Relaxed structures from a DFT study of Mg on Zr's site in ZrO2 (P21/c)

They can include metastable forms and reference structures, such as a clean host or a free molecule. Learned potentials proposed many of the starting structures, and made any amorphous part.

A periodic cell (MgO96Zr47), relaxed in HSE06:
144
Lattice="-4.2653 -10.3944 -5.2491 4.2653 -10.3944 5.2491 -11.1837 5.1972 5.2491" pbc="T T T"
Zr -3.382 -10.175 -3.751
O -4.938 -9.077 -2.739
O -4.475 -11.738 -2.461
O -4.486 -6.548 -2.511
O -7.745 -9.496 -1.866
O -2.589 -14.687 -1.846
O -2.604 -9.487 -1.85
O -2.631 -4.344 -1.847
Zr -6.049 -10.607 -1.53
Zr -6.06 -5.437 -1.537
Zr -3.795 -13.223 -1.072
Zr -8.961 -8.029 -1.101
Zr -3.81 -8.023 -1.105
O -2.105 -17.262 -0.766
O -7.26 -12.076 -0.794
O -2.115 -12.079 -0.772
O -12.445 -6.871 -0.775
O -7.274 -6.874 -0.761
O -2.106 -6.905 -0.784
O -0.183 -19.483 -0.084
O -5.379 -14.329 -0.123
O -0.216 -14.304 -0.125
O -10.532 -9.13 -0.123
O -5.387 -9.129 -0.126
O -0.232 -9.112 -0.11
O -10.514 -3.935 -0.121
O -5.359 -3.93 -0.143
O -0.257 -3.933 -0.113
O -4.937 -11.66 0.135
O -10.088 -6.473 0.127
O -4.924 -6.451 0.119
O -2.985 -3.379 0.649
O -3.041 -13.909 0.784
O -8.177 -8.723 0.753
O -3.064 -8.685 0.792
O -13.301 -3.536 0.773
O -8.167 -3.536 0.767
Zr -1.325 -17.991 1.084
Zr -6.505 -12.776 1.102
Zr -1.362 -12.753 1.094
Zr -11.663 -7.576 1.102
Zr -6.489 -7.57 1.101
Zr -1.358 -7.566 1.091
Zr -11.634 -2.386 1.1
Zr -6.486 -2.38 1.094
Zr -1.245 -2.426 1.196
Zr -4.254 -15.384 1.53
Zr 0.918 -15.391 1.51
Zr -9.405 -10.161 1.529
Zr -4.272 -10.173 1.527
Zr -9.4 -4.985 1.529
Zr 0.931 -4.997 1.52
Zr -4.218 -4.93 1.484
Zr -4.237 0.21 1.507
Zr 0.848 -10.132 1.587
O -2.594 -11.298 1.841
O -2.533 -6.048 1.806
O -2.503 -0.901 1.76
O -2.556 -16.508 1.852
O -7.714 -11.304 1.859
O -7.743 -6.176 1.916
O -12.862 -6.113 1.852
O -7.701 -0.915 1.851
O -5.816 -14.257 2.503
O -0.669 -14.257 2.487
O -10.972 -9.055 2.503
O -0.711 -9.067 2.487
O -5.83 -9.042 2.513
O -10.959 -3.878 2.51
O -5.802 -3.864 2.481
O -0.642 -3.867 2.523
O -5.818 1.33 2.499
O -0.308 -11.723 2.739
O -5.351 -6.5 2.73
O -0.229 -6.534 2.749
O -5.364 -1.33 2.737
O -5.363 -16.928 2.756
O -10.507 -11.707 2.752
O -5.381 -11.72 2.757
O -10.52 -6.525 2.764
O -10.509 -1.349 2.754
O 1.655 -9.425 3.346
O -3.443 -4.236 3.337
O -8.612 -14.676 3.392
O -3.477 -14.679 3.401
O -3.508 -9.487 3.411
O -8.604 -9.413 3.384
O -8.601 -4.257 3.364
O -8.645 0.924 3.412
O 2.227 -12.036 3.638
Zr -6.94 -15.819 3.726
Zr -12.07 -10.61 3.73
Zr -6.948 -10.612 3.732
Zr -1.821 -10.606 3.735
Zr -12.088 -5.41 3.726
Zr -6.933 -5.414 3.733
Zr -1.784 -5.423 3.731
Zr -12.084 -0.235 3.728
Zr -6.951 -0.215 3.729
Zr 0.412 -13.229 4.045
Zr -4.696 -13.219 4.148
Zr -4.697 -8 4.145
Zr 0.486 -8.03 4.143
Zr -4.687 -2.813 4.143
Zr -9.905 2.436 4.136
Zr -9.845 -13.227 4.15
Zr -9.84 -7.994 4.185
Zr -9.83 -2.838 4.154
O -2.997 -6.882 4.449
O -8.148 -12.065 4.483
O -3 -12.085 4.48
O -8.152 -1.691 4.485
O -8.23 -6.73 4.684
O -1.112 -9.136 5.125
O -6.248 -3.938 5.112
O -6.279 -9.109 5.152
O -0.635 -11.67 5.348
O -5.804 -6.477 5.345
O -5.801 -11.654 5.377
O -10.948 -11.645 5.365
O -0.675 -6.458 5.382
O -10.974 -6.447 5.395
O -10.949 -1.272 5.375
O -5.808 -1.268 5.372
O -11.036 3.883 5.411
O -9.033 -8.769 6.003
O -3.927 -8.704 6.022
O 1.223 -8.699 6.025
O -9.018 -3.623 5.998
O -3.914 -3.52 6.002
O -9.095 1.692 6.025
Zr -7.324 -7.621 6.381
Zr -2.222 -7.582 6.351
Zr -7.356 -2.396 6.357
Zr -5.121 -10.18 6.792
Zr -5.146 -4.994 6.79
O -8.581 -11.327 7.104
O -3.426 -6.111 7.092
O -8.588 -0.939 7.101
O -8.88 -6.485 7.478
O -6.667 -3.834 7.734
O -6.714 -9.092 7.773
O -6.26 -6.534 7.919
Mg -7.742 -5.181 8.973

A periodic cell (MgO96Zr47, charge -2), relaxed in HSE06:
144
Lattice="-4.2653 -10.3944 -5.2491 4.2653 -10.3944 5.2491 -11.1837 5.1972 5.2491" pbc="T T T"
Zr -3.385 -10.191 -3.751
O -4.947 -9.068 -2.728
O -4.492 -11.715 -2.477
O -4.473 -6.544 -2.507
O -2.605 -14.685 -1.837
O -7.766 -9.498 -1.823
O -2.606 -9.499 -1.837
O -2.613 -4.325 -1.831
Zr -6.055 -10.616 -1.518
Zr -6.03 -5.406 -1.533
Zr -3.817 -13.21 -1.105
Zr -8.957 -8.011 -1.096
Zr -3.805 -8.025 -1.103
O -2.1 -17.285 -0.784
O -7.261 -12.099 -0.783
O -2.112 -12.089 -0.787
O -12.383 -6.906 -0.798
O -7.244 -6.897 -0.792
O -2.098 -6.91 -0.793
O -0.214 -19.522 -0.084
O -5.383 -14.318 -0.127
O -0.237 -14.327 -0.126
O -10.52 -9.133 -0.123
O -5.385 -9.129 -0.114
O -0.226 -9.128 -0.125
O -10.518 -3.937 -0.123
O -5.376 -3.926 -0.118
O -0.229 -3.948 -0.124
O -4.934 -11.658 0.134
O -10.063 -6.462 0.124
O -4.916 -6.458 0.117
O -3.051 -13.888 0.786
O -8.199 -8.684 0.798
O -3.059 -8.695 0.792
O -13.323 -3.521 0.784
O -8.197 -3.489 0.796
O -3.046 -3.498 0.802
Zr -1.323 -18.003 1.084
Zr -6.507 -12.785 1.103
Zr -1.337 -12.77 1.101
Zr -11.651 -7.576 1.095
Zr -6.488 -7.572 1.096
Zr -1.338 -7.583 1.1
Zr -11.651 -2.382 1.091
Zr -6.484 -2.376 1.096
Zr -1.332 -2.337 1.057
Zr -4.237 -15.377 1.524
Zr 0.898 -15.371 1.523
Zr -9.406 -10.175 1.532
Zr -4.259 -10.177 1.533
Zr -9.402 -4.977 1.527
Zr -4.248 -4.968 1.518
Zr 0.901 -4.964 1.518
Zr -4.251 0.227 1.527
Zr 0.939 -10.175 1.558
O -2.532 -16.482 1.833
O -7.694 -11.285 1.834
O -2.56 -11.3 1.839
O -12.824 -6.091 1.839
O -7.687 -6.084 1.825
O -2.543 -6.093 1.829
O -7.695 -0.886 1.826
O -2.555 -0.887 1.852
O -5.809 -14.257 2.502
O -0.667 -14.261 2.49
O -5.828 -9.057 2.505
O -0.726 -9.061 2.495
O -10.968 -9.049 2.504
O -10.965 -3.86 2.502
O -5.821 -3.862 2.504
O -0.665 -3.859 2.5
O -5.823 1.343 2.502
O -5.352 -16.925 2.749
O -0.228 -11.728 2.745
O -10.501 -6.525 2.75
O -5.364 -6.534 2.739
O -0.213 -6.534 2.741
O -10.512 -1.332 2.747
O -10.512 -11.706 2.757
O -5.373 -11.731 2.756
O -5.373 -1.333 2.75
O -8.623 -14.695 3.418
O -3.484 -14.694 3.42
O -8.645 -9.502 3.418
O -3.505 -9.507 3.421
O 1.606 -9.47 3.395
O -8.64 -4.305 3.415
O -3.495 -4.305 3.416
O -8.651 0.911 3.408
Zr -6.934 -15.813 3.718
Zr -12.085 -10.616 3.727
Zr -6.946 -10.623 3.738
Zr -1.78 -10.608 3.72
Zr -12.084 -5.416 3.726
Zr -6.933 -5.422 3.724
Zr -1.779 -5.416 3.717
Zr -12.079 -0.22 3.725
Zr -6.955 -0.208 3.719
Zr 0.472 -8.042 4.131
Zr -9.89 2.441 4.142
Zr -9.883 -13.255 4.155
Zr -4.689 -13.211 4.153
Zr 0.529 -13.173 4.163
Zr -9.841 -8.01 4.157
Zr -4.704 -8.017 4.155
Zr -9.841 -2.817 4.153
Zr -4.699 -2.825 4.161
O -8.124 -6.915 4.438
O -2.987 -6.904 4.448
O -8.134 -1.698 4.45
O -8.143 -12.102 4.46
O -2.986 -12.096 4.461
O 2.187 -12.115 4.474
O -6.259 -9.141 5.13
O -1.12 -9.129 5.128
O -6.272 -3.937 5.123
O -10.951 -11.655 5.371
O -5.805 -11.664 5.375
O -0.658 -11.649 5.375
O -10.967 -6.47 5.366
O -5.807 -6.459 5.355
O -0.671 -6.441 5.375
O -10.953 -1.268 5.37
O -5.807 -1.265 5.378
O -10.859 3.856 5.459
O -9.09 -8.698 6.04
O -3.934 -8.683 6.037
O -9.08 -3.477 6.028
O -3.941 -3.497 6.042
O -9.061 1.683 6.033
O 1.201 -8.676 6.054
Zr -2.226 -7.564 6.343
Zr -7.389 -7.535 6.386
Zr -7.369 -2.381 6.364
Zr -5.144 -10.16 6.783
Zr -5.178 -4.994 6.811
O -8.596 -6.1 7.029
O -8.578 -11.298 7.083
O -3.414 -6.082 7.078
O -8.579 -0.897 7.09
O -6.673 -3.815 7.738
O -6.729 -9.062 7.758
O -6.203 -6.537 7.964
Mg -7.884 -5.355 8.906

A periodic cell (MgO96Zr47), relaxed in DD-r2SCAN (20.6% exact exchange):
144
Lattice="-4.2734 -10.3983 -5.2344 4.2734 -10.3983 5.2344 -11.1317 5.1992 5.2344" pbc="T T T"
Zr -3.389 -10.185 -3.741
O -4.941 -9.079 -2.726
O -4.464 -11.744 -2.462
O -4.475 -6.554 -2.508
O -2.605 -14.716 -1.822
O -7.744 -9.521 -1.844
O -2.62 -9.514 -1.824
O -2.643 -4.361 -1.824
Zr -6.036 -10.608 -1.525
Zr -6.046 -5.434 -1.533
Zr -3.79 -13.223 -1.07
Zr -8.941 -8.029 -1.098
Zr -3.805 -8.022 -1.101
O -2.088 -17.291 -0.781
O -7.226 -12.102 -0.807
O -2.094 -12.108 -0.789
O -12.396 -6.895 -0.789
O -7.241 -6.898 -0.777
O -2.087 -6.93 -0.798
O -0.191 -19.496 -0.08
O -5.371 -14.338 -0.117
O -0.223 -14.313 -0.118
O -10.51 -9.136 -0.116
O -5.378 -9.136 -0.12
O -0.237 -9.119 -0.102
O -10.493 -3.939 -0.114
O -5.35 -3.934 -0.137
O -0.263 -3.937 -0.109
O -4.914 -11.665 0.128
O -10.051 -6.476 0.122
O -4.902 -6.453 0.113
O -2.984 -3.371 0.66
O -3.046 -13.893 0.8
O -8.163 -8.711 0.765
O -3.068 -8.666 0.811
O -13.278 -3.517 0.79
O -8.155 -3.522 0.779
Zr -1.316 -18.005 1.082
Zr -6.481 -12.787 1.099
Zr -1.352 -12.765 1.093
Zr -11.624 -7.585 1.101
Zr -6.464 -7.58 1.097
Zr -1.348 -7.576 1.09
Zr -11.597 -2.392 1.097
Zr -6.463 -2.388 1.092
Zr -1.238 -2.429 1.188
Zr -4.237 -15.396 1.525
Zr 0.919 -15.403 1.507
Zr -9.373 -10.171 1.524
Zr -4.255 -10.183 1.523
Zr -9.37 -4.993 1.525
Zr 0.931 -5.005 1.516
Zr -4.201 -4.94 1.48
Zr -4.221 0.203 1.504
Zr 0.853 -10.144 1.588
O -2.478 -0.887 1.742
O -2.524 -16.493 1.828
O -7.67 -11.291 1.837
O -2.562 -11.28 1.816
O -12.803 -6.095 1.829
O -2.501 -6.031 1.783
O -7.658 -0.898 1.828
O -7.702 -6.166 1.897
O -5.796 -14.262 2.502
O -0.664 -14.262 2.487
O -10.938 -9.059 2.503
O -0.703 -9.071 2.488
O -5.81 -9.044 2.51
O -10.926 -3.879 2.509
O -5.782 -3.866 2.48
O -0.638 -3.866 2.521
O -5.799 1.33 2.499
O -5.33 -16.938 2.742
O -10.459 -11.716 2.74
O -5.348 -11.728 2.743
O -0.289 -11.731 2.73
O -5.316 -6.505 2.717
O -0.21 -6.54 2.736
O -10.461 -1.352 2.741
O -5.331 -1.334 2.726
O -10.474 -6.53 2.753
O -3.434 -4.259 3.344
O -8.589 -14.702 3.402
O -3.469 -14.707 3.408
O -3.502 -9.515 3.421
O 1.653 -9.454 3.358
O -8.576 -9.43 3.388
O -8.574 -4.273 3.366
O -8.621 0.903 3.419
O 2.249 -12.059 3.633
Zr -6.904 -15.821 3.716
Zr -12.021 -10.611 3.721
Zr -6.911 -10.613 3.722
Zr -1.801 -10.607 3.726
Zr -12.039 -5.408 3.718
Zr -6.896 -5.411 3.722
Zr -1.761 -5.422 3.721
Zr -12.035 -0.231 3.719
Zr -6.916 -0.212 3.72
Zr 0.425 -13.23 4.038
Zr -9.806 -13.231 4.139
Zr -4.669 -13.221 4.136
Zr -4.668 -8 4.133
Zr 0.5 -8.031 4.134
Zr -9.788 -2.836 4.142
Zr -4.658 -2.811 4.132
Zr -9.86 2.439 4.125
Zr -9.798 -7.993 4.175
O -2.958 -12.114 4.449
O -2.955 -6.907 4.419
O -8.095 -12.089 4.454
O -8.098 -1.711 4.458
O -8.184 -6.739 4.665
O -6.247 -9.116 5.14
O -1.097 -9.143 5.117
O -6.216 -3.943 5.104
O -0.607 -11.675 5.329
O -10.89 -11.65 5.346
O -5.761 -6.479 5.326
O -5.756 -11.659 5.356
O -0.644 -6.461 5.361
O -10.915 -6.449 5.38
O -10.889 -1.272 5.356
O -5.763 -1.268 5.353
O -10.978 3.886 5.386
O -8.996 -8.758 6.002
O -3.908 -8.689 6.022
O 1.225 -8.682 6.03
O -8.977 -3.615 5.995
O -3.895 -3.503 6.004
O -9.062 1.712 6.028
Zr -2.19 -7.591 6.334
Zr -7.309 -2.404 6.341
Zr -7.279 -7.628 6.366
Zr -5.083 -10.19 6.771
Zr -5.108 -5.001 6.773
O -8.515 -11.313 7.07
O -3.375 -6.095 7.056
O -8.523 -0.924 7.066
O -8.813 -6.48 7.46
O -6.628 -3.839 7.72
O -6.67 -9.095 7.755
O -6.206 -6.538 7.897
Mg -7.687 -5.189 8.954

A periodic cell (MgO96Zr47, charge -2), relaxed in DD-r2SCAN (20.6% exact exchange):
144
Lattice="-4.2734 -10.3983 -5.2344 4.2734 -10.3983 5.2344 -11.1317 5.1992 5.2344" pbc="T T T"
Zr -3.39 -10.201 -3.74
O -4.95 -9.07 -2.713
O -4.481 -11.722 -2.476
O -4.461 -6.55 -2.506
O -2.622 -14.717 -1.81
O -7.767 -9.527 -1.797
O -2.622 -9.528 -1.809
O -2.63 -4.353 -1.803
Zr -6.041 -10.617 -1.512
Zr -6.016 -5.405 -1.528
Zr -3.811 -13.211 -1.101
Zr -8.935 -8.01 -1.093
Zr -3.799 -8.024 -1.1
O -2.079 -17.317 -0.802
O -7.225 -12.129 -0.8
O -2.09 -12.12 -0.806
O -12.333 -6.934 -0.815
O -7.208 -6.925 -0.81
O -2.077 -6.939 -0.812
O -0.22 -19.535 -0.08
O -5.374 -14.328 -0.12
O -0.242 -14.336 -0.118
O -10.497 -9.14 -0.115
O -5.376 -9.136 -0.107
O -0.233 -9.135 -0.118
O -0.234 -3.953 -0.116
O -10.495 -3.942 -0.116
O -5.367 -3.931 -0.112
O -4.911 -11.662 0.128
O -10.025 -6.463 0.118
O -4.893 -6.46 0.111
O -3.055 -13.87 0.805
O -8.189 -8.664 0.817
O -3.063 -8.674 0.812
O -13.3 -3.498 0.804
O -8.187 -3.468 0.815
O -3.05 -3.473 0.819
Zr -1.314 -18.017 1.081
Zr -6.482 -12.796 1.101
Zr -1.326 -12.781 1.098
Zr -11.611 -7.585 1.092
Zr -6.463 -7.581 1.094
Zr -1.328 -7.593 1.097
Zr -11.611 -2.389 1.088
Zr -6.458 -2.384 1.093
Zr -1.32 -2.342 1.053
Zr -4.219 -15.389 1.519
Zr 0.901 -15.384 1.519
Zr -9.374 -10.186 1.528
Zr -4.242 -10.187 1.53
Zr -9.37 -4.985 1.523
Zr -4.229 -4.975 1.513
Zr 0.903 -4.973 1.514
Zr -4.234 0.22 1.523
Zr 0.944 -10.185 1.554
O -2.499 -16.466 1.808
O -7.646 -11.266 1.809
O -2.528 -11.282 1.813
O -12.763 -6.07 1.814
O -7.64 -6.063 1.8
O -2.51 -6.072 1.803
O -7.646 -0.864 1.8
O -2.523 -0.866 1.828
O -5.789 -14.262 2.501
O -0.661 -14.264 2.491
O -10.933 -9.053 2.504
O -5.808 -9.06 2.505
O -0.719 -9.062 2.495
O -10.93 -3.861 2.502
O -5.801 -3.863 2.504
O -0.66 -3.858 2.498
O -5.803 1.345 2.502
O -5.318 -16.935 2.735
O -10.464 -11.715 2.743
O -5.339 -11.739 2.742
O -0.208 -11.735 2.731
O -10.452 -6.531 2.736
O -5.329 -6.539 2.726
O -0.193 -6.54 2.727
O -10.463 -1.336 2.733
O -5.337 -1.337 2.736
O -8.6 -14.724 3.429
O -3.477 -14.725 3.431
O -8.625 -9.532 3.43
O -3.498 -9.535 3.432
O 1.601 -9.502 3.406
O -8.619 -4.333 3.428
O -3.486 -4.33 3.426
O -8.628 0.886 3.418
Zr -6.898 -15.816 3.708
Zr -12.034 -10.616 3.718
Zr -6.91 -10.623 3.728
Zr -1.758 -10.608 3.71
Zr -12.032 -5.414 3.716
Zr -6.896 -5.42 3.715
Zr -1.756 -5.414 3.706
Zr -12.028 -0.216 3.715
Zr -6.917 -0.205 3.71
Zr -9.841 -13.257 4.144
Zr -4.66 -13.213 4.141
Zr 0.544 -13.173 4.15
Zr -9.797 -8.009 4.146
Zr -4.675 -8.015 4.144
Zr 0.488 -8.043 4.12
Zr -9.797 -2.814 4.142
Zr -4.67 -2.822 4.149
Zr -9.844 2.444 4.131
O -8.085 -12.132 4.428
O -2.943 -12.126 4.428
O 2.219 -12.14 4.436
O -8.063 -6.946 4.404
O -2.943 -6.93 4.415
O -8.075 -1.725 4.416
O -6.228 -9.147 5.124
O -1.104 -9.136 5.121
O -6.241 -3.942 5.116
O -10.905 -6.471 5.346
O -5.761 -6.461 5.335
O -10.893 -1.267 5.348
O -10.891 -11.659 5.35
O -5.76 -11.667 5.354
O -0.626 -11.653 5.353
O -0.639 -6.444 5.353
O -5.762 -1.265 5.357
O -10.8 3.861 5.436
O -9.057 -8.676 6.046
O -3.915 -8.665 6.04
O -9.05 -3.452 6.033
O -3.923 -3.477 6.045
O -9.026 1.704 6.037
O 1.204 -8.657 6.059
Zr -2.193 -7.573 6.325
Zr -7.321 -2.39 6.348
Zr -7.339 -7.545 6.368
Zr -5.102 -10.171 6.764
Zr -5.139 -5.002 6.794
O -8.508 -11.278 7.042
O -8.518 -6.073 6.984
O -3.361 -6.063 7.04
O -8.509 -0.875 7.05
O -6.684 -9.065 7.742
O -6.634 -3.82 7.725
O -6.15 -6.543 7.939
Mg -7.823 -5.355 8.878

A periodic cell (MgO96Zr47), relaxed in r2SCAN:
144
Lattice="-4.2817 -10.4501 -5.2588 4.2817 -10.4501 5.2588 -11.1779 5.2251 5.2588" pbc="T T T"
Zr -3.399 -10.232 -3.76
O -4.959 -9.124 -2.741
O -4.472 -11.803 -2.472
O -4.485 -6.588 -2.518
O -2.613 -14.793 -1.824
O -7.769 -9.573 -1.847
O -2.628 -9.565 -1.827
O -2.651 -4.388 -1.828
Zr -6.053 -10.666 -1.53
Zr -6.064 -5.466 -1.538
Zr -3.804 -13.294 -1.076
Zr -8.973 -8.074 -1.105
Zr -3.819 -8.067 -1.108
O -2.093 -17.381 -0.79
O -7.251 -12.166 -0.816
O -2.101 -12.172 -0.798
O -2.093 -6.968 -0.807
O -12.438 -6.934 -0.798
O -7.264 -6.937 -0.787
O -0.195 -19.594 -0.083
O -5.393 -14.41 -0.119
O -0.228 -14.385 -0.12
O -10.55 -9.183 -0.118
O -5.4 -9.182 -0.122
O -0.243 -9.164 -0.104
O -10.534 -3.96 -0.116
O -5.373 -3.954 -0.139
O -0.267 -3.956 -0.111
O -4.929 -11.722 0.13
O -10.083 -6.508 0.124
O -4.916 -6.483 0.116
O -2.995 -3.385 0.666
O -3.06 -13.957 0.81
O -8.194 -8.75 0.774
O -3.081 -8.705 0.821
O -13.326 -3.53 0.8
O -8.186 -3.535 0.789
Zr -1.32 -18.09 1.089
Zr -6.503 -12.846 1.106
Zr -1.357 -12.823 1.1
Zr -11.664 -7.618 1.109
Zr -6.486 -7.612 1.105
Zr -1.353 -7.608 1.097
Zr -11.637 -2.399 1.105
Zr -6.485 -2.395 1.099
Zr -1.241 -2.437 1.195
Zr -4.256 -15.469 1.53
Zr 0.918 -15.474 1.513
Zr -9.41 -10.217 1.529
Zr -4.275 -10.229 1.528
Zr -9.407 -5.013 1.53
Zr -4.218 -4.958 1.484
Zr 0.931 -5.025 1.521
Zr -4.239 0.207 1.509
Zr 0.85 -10.188 1.594
O -2.489 -0.889 1.746
O -2.534 -16.57 1.83
O -7.7 -11.344 1.841
O -2.573 -11.331 1.819
O -12.85 -6.121 1.832
O -2.512 -6.057 1.786
O -7.686 -0.899 1.832
O -7.73 -6.191 1.899
O -5.824 -14.332 2.513
O -0.674 -14.332 2.497
O -10.983 -9.104 2.514
O -5.838 -9.088 2.52
O -0.713 -9.115 2.499
O -10.971 -3.898 2.519
O -5.809 -3.884 2.49
O -0.646 -3.885 2.532
O -5.826 1.337 2.509
O -0.292 -11.79 2.744
O -5.336 -6.538 2.732
O -5.35 -1.342 2.74
O -5.349 -17.024 2.757
O -10.496 -11.776 2.754
O -5.367 -11.787 2.757
O -10.511 -6.564 2.767
O -0.211 -6.574 2.75
O -10.499 -1.36 2.755
O -8.625 -14.779 3.423
O -3.487 -14.784 3.43
O -3.52 -9.566 3.443
O -8.612 -9.481 3.409
O 1.655 -9.505 3.38
O -8.61 -4.299 3.388
O -3.451 -4.283 3.365
O -8.657 0.904 3.441
O 2.259 -12.126 3.65
Zr -6.931 -15.905 3.736
Zr -12.066 -10.669 3.74
Zr -6.939 -10.671 3.741
Zr -1.811 -10.665 3.747
Zr -1.77 -5.454 3.74
Zr -12.084 -5.439 3.738
Zr -6.924 -5.443 3.741
Zr -12.08 -0.237 3.738
Zr -6.943 -0.217 3.739
Zr 0.421 -13.299 4.053
Zr -4.682 -2.829 4.149
Zr -9.903 2.447 4.141
Zr -9.847 -13.301 4.156
Zr -4.693 -13.292 4.153
Zr 0.495 -8.076 4.151
Zr -9.841 -8.039 4.193
Zr -4.692 -8.044 4.15
Zr -9.83 -2.855 4.16
O -2.971 -6.945 4.434
O -8.129 -12.152 4.471
O -2.975 -12.178 4.464
O -8.132 -1.723 4.473
O -8.218 -6.777 4.682
O -1.11 -9.19 5.14
O -6.248 -3.963 5.126
O -6.278 -9.163 5.163
O -10.931 -11.707 5.372
O -5.78 -11.716 5.383
O -0.613 -11.733 5.355
O -10.958 -6.48 5.405
O -5.784 -6.511 5.354
O -0.65 -6.492 5.388
O -10.932 -1.277 5.382
O -5.787 -1.274 5.379
O -11.025 3.91 5.408
O -9.035 -8.801 6.034
O -9.018 -3.628 6.029
O -3.917 -3.517 6.038
O -3.93 -8.728 6.056
O 1.222 -8.722 6.063
O -9.103 1.726 6.062
Zr -7.309 -7.662 6.397
Zr -2.203 -7.624 6.366
Zr -7.341 -2.411 6.372
Zr -5.11 -10.236 6.801
Zr -5.136 -5.022 6.802
O -8.554 -11.366 7.098
O -3.395 -6.121 7.083
O -8.562 -0.924 7.093
O -8.854 -6.505 7.478
O -6.707 -9.141 7.79
O -6.666 -3.86 7.755
O -6.235 -6.57 7.937
Mg -7.723 -5.221 8.995

A periodic cell (MgO96Zr47, charge -2), relaxed in r2SCAN:
144
Lattice="-4.2817 -10.4501 -5.2588 4.2817 -10.4501 5.2588 -11.1779 5.2251 5.2588" pbc="T T T"
Zr -3.399 -10.248 -3.76
O -4.967 -9.115 -2.728
O -4.49 -11.782 -2.488
O -4.471 -6.584 -2.516
O -2.629 -14.794 -1.814
O -7.792 -9.577 -1.801
O -2.629 -9.579 -1.813
O -2.636 -4.377 -1.807
Zr -6.059 -10.674 -1.518
Zr -6.034 -5.436 -1.533
Zr -3.825 -13.281 -1.109
Zr -8.968 -8.054 -1.1
Zr -3.812 -8.069 -1.107
O -2.085 -17.407 -0.811
O -7.25 -12.192 -0.809
O -2.096 -12.184 -0.815
O -12.376 -6.972 -0.823
O -7.233 -6.962 -0.818
O -2.083 -6.976 -0.82
O -0.225 -19.634 -0.084
O -5.396 -14.4 -0.122
O -0.246 -14.408 -0.12
O -10.537 -9.186 -0.117
O -5.399 -9.182 -0.109
O -0.236 -9.181 -0.119
O -10.535 -3.962 -0.118
O -5.389 -3.952 -0.113
O -0.238 -3.972 -0.118
O -4.925 -11.719 0.129
O -10.058 -6.494 0.119
O -4.907 -6.491 0.112
O -3.067 -13.936 0.813
O -8.218 -8.705 0.825
O -3.075 -8.715 0.82
O -13.349 -3.512 0.813
O -8.217 -3.482 0.823
O -3.062 -3.487 0.828
Zr -1.317 -18.102 1.088
Zr -6.505 -12.855 1.108
Zr -1.331 -12.841 1.105
Zr -11.652 -7.618 1.1
Zr -6.486 -7.614 1.101
Zr -1.332 -7.626 1.104
Zr -11.652 -2.396 1.096
Zr -6.481 -2.392 1.1
Zr -1.325 -2.349 1.06
Zr -4.237 -15.461 1.524
Zr 0.9 -15.455 1.524
Zr -9.411 -10.232 1.533
Zr -4.26 -10.233 1.534
Zr -9.407 -5.006 1.528
Zr -4.248 -4.995 1.518
Zr 0.903 -4.993 1.519
Zr -4.253 0.226 1.528
Zr 0.942 -10.231 1.559
O -2.51 -16.546 1.811
O -7.676 -11.32 1.813
O -2.539 -11.335 1.817
O -12.81 -6.097 1.817
O -7.67 -6.091 1.805
O -2.521 -6.099 1.807
O -7.676 -0.865 1.804
O -2.534 -0.867 1.832
O -5.817 -14.333 2.512
O -0.669 -14.335 2.502
O -10.978 -9.098 2.514
O -5.835 -9.104 2.516
O -0.728 -9.107 2.506
O -10.976 -3.879 2.512
O -5.828 -3.881 2.515
O -0.669 -3.876 2.508
O -5.83 1.352 2.512
O -5.338 -17.02 2.749
O -0.209 -11.794 2.745
O -5.348 -6.572 2.74
O -0.194 -6.574 2.74
O -10.5 -1.343 2.747
O -10.501 -11.776 2.757
O -5.358 -11.798 2.755
O -10.49 -6.565 2.75
O -5.357 -1.345 2.75
O -8.636 -14.8 3.45
O 1.604 -9.554 3.426
O -8.654 -4.357 3.448
O -3.503 -4.354 3.446
O -8.663 0.888 3.44
O -3.494 -14.802 3.452
O -8.659 -9.582 3.451
O -3.514 -9.586 3.452
Zr -6.925 -15.899 3.728
Zr -12.08 -10.674 3.737
Zr -6.937 -10.681 3.747
Zr -1.767 -10.666 3.729
Zr -6.924 -5.452 3.734
Zr -12.078 -5.445 3.735
Zr -1.765 -5.445 3.725
Zr -12.073 -0.222 3.735
Zr -6.945 -0.211 3.729
Zr 0.483 -8.089 4.137
Zr -9.887 2.452 4.147
Zr -9.882 -13.327 4.162
Zr -4.684 -13.283 4.158
Zr 0.54 -13.242 4.168
Zr -9.839 -8.054 4.163
Zr -4.699 -8.06 4.161
Zr -9.839 -2.833 4.159
Zr -4.694 -2.841 4.166
O -8.119 -12.195 4.444
O -2.959 -12.189 4.444
O -8.099 -6.982 4.421
O -2.96 -6.967 4.432
O -8.109 -1.737 4.433
O 2.221 -12.202 4.454
O -6.261 -9.193 5.146
O -1.117 -9.182 5.143
O -6.273 -3.963 5.14
O -10.933 -11.717 5.376
O -5.783 -11.724 5.38
O -0.633 -11.711 5.38
O -10.948 -6.503 5.372
O -5.785 -6.493 5.363
O -0.645 -6.475 5.379
O -10.935 -1.272 5.374
O -5.786 -1.27 5.383
O -10.845 3.884 5.458
O -9.097 -8.717 6.078
O -3.937 -8.705 6.073
O 1.202 -8.699 6.09
O -9.089 -3.467 6.065
O -3.945 -3.491 6.078
O -9.067 1.717 6.071
Zr -7.372 -7.578 6.399
Zr -2.207 -7.606 6.357
Zr -7.353 -2.397 6.379
Zr -5.131 -10.216 6.794
Zr -5.168 -5.023 6.822
O -8.559 -6.101 7.016
O -8.547 -11.331 7.071
O -3.383 -6.091 7.068
O -8.548 -0.876 7.078
O -6.721 -9.108 7.777
O -6.674 -3.841 7.762
O -6.181 -6.573 7.979
Mg -7.857 -5.384 8.921
